Relaxed point defects in CsSnSe2S (P-1)

Each is one defect in a periodic cell, named by the atoms that it adds and removes. Nearby atoms may have rearranged, and its site needn't be the most stable one. Unless it was free, the lattice is the bulk crystal's, which may come from another functional.

One interstitial H atom (Cs10HS10Se20Sn10, charge +1), loosely relaxed in r2SCAN+rVV10:
51
Lattice="-8.577 -4.7019 -6.8715 -5.916 -9.1771 5.3399 -10.1622 7.4882 1.0109" pbc="T T T"
S -10.038 -6.745 -4.962
Se -16.629 2.016 -4.701
Se -11.716 -2.696 -4.206
S -13.28 0.407 -4.111
Sn -11.533 -5.243 -3.813
Sn -14.956 -6.161 -3.648
Se -14.391 -8.669 -3.286
Sn -11.096 0.919 -2.871
Sn -14.498 2.122 -2.881
Sn -17.952 1.099 -2.769
Se -3.607 -1.748 -2.606
Se -10.487 -1.604 -2.457
S -16.18 -4.466 -2.434
Se -17.535 -1.43 -2.412
S -9.12 -4.815 -2.268
Cs -10.789 -9.259 -2.141
Cs -17.828 -8.938 -2.023
Se -12.84 -5.966 -1.797
Se -19.812 -5.679 -1.782
S -12.341 2.598 -1.621
H -9.087 -5.796 -1.299
Cs -6.984 -2.115 -1.291
Cs -13.968 -1.976 -1.248
Se -9.035 1.049 -1.052
Se -15.935 1.261 -0.956
Cs -10.316 5.211 -0.36
Cs -14.344 -11.346 -0.254
Se -8.64 -7.632 0.347
Se -15.591 -7.466 0.52
Cs -10.763 -4.299 0.817
Cs -17.595 -4.218 0.775
S -12.241 -8.908 1.061
Se -4.898 -0.718 1.269
Se -11.832 -0.446 1.311
Cs -6.806 2.566 1.475
Cs -13.788 2.859 1.591
Se -7.084 -4.946 1.8
S -8.509 -1.898 1.903
Se -14.129 -4.771 2.015
S -15.47 -1.649 1.95
Se -21.013 -4.544 2.079
Sn -6.545 -7.466 2.188
Sn -10.074 -8.407 2.313
Sn -13.526 -7.292 2.349
Se -10.247 2.294 2.697
Sn -9.786 -0.24 3.142
Sn -13.296 -1.195 3.248
S -11.346 -6.781 3.595
Se -12.848 -3.717 3.748
Se -8.009 -8.21 4.128
S -14.54 0.498 4.466

One interstitial H atom (Cs10HS10Se20Sn10, charge -1), loosely relaxed in r2SCAN+rVV10:
51
Lattice="-8.577 -4.7019 -6.8715 -5.916 -9.1771 5.3399 -10.1622 7.4882 1.0109" pbc="T T T"
S -10.143 -6.842 -4.949
Se -16.847 1.789 -4.428
Se -11.974 -2.555 -4.262
S -13.367 0.569 -4.214
Sn -11.326 -5.064 -3.812
Sn -14.838 -6.171 -3.725
Se -14.333 -8.696 -3.282
Sn -11.197 1.01 -2.934
Sn -14.709 2.073 -2.845
S -9.201 -4.28 -2.711
Se -3.643 -1.821 -2.609
S -16.135 -4.57 -2.473
Se -17.428 -1.614 -2.493
Se -10.661 -1.486 -2.549
Sn -18.273 1.021 -2.342
Cs -10.733 -9.275 -2.207
Cs -17.772 -8.976 -2.041
H -8.918 -7.121 -1.972
Se -12.774 -5.924 -1.897
Se -19.749 -5.726 -1.854
S -12.437 2.626 -1.639
Cs -7.057 -2.05 -1.332
Cs -14.05 -2.001 -1.249
Se -9.063 1.129 -1.087
Se -15.966 1.281 -0.792
Cs -10.254 5.09 -0.309
Cs -14.392 -11.498 -0.184
Se -8.621 -7.699 0.437
Se -15.618 -7.405 0.484
Cs -10.608 -4.461 0.59
Cs -17.633 -4.227 0.725
S -12.26 -8.928 1.027
Se -4.857 -0.623 1.213
Se -11.845 -0.543 1.253
Cs -6.828 2.652 1.439
Cs -13.776 2.818 1.617
Se -7.06 -5.038 1.869
Se -14.045 -4.782 1.936
S -8.46 -2.012 1.865
Se -21.057 -4.56 2.044
S -15.467 -1.772 2.022
Sn -6.54 -7.574 2.258
Sn -13.537 -7.306 2.305
Sn -10.09 -8.486 2.353
Se -10.169 2.218 2.627
Sn -9.721 -0.305 3.048
Sn -13.256 -1.253 3.234
S -11.341 -6.821 3.586
Se -12.751 -3.769 3.685
Se -7.996 -8.361 4.194
S -14.507 0.4 4.505
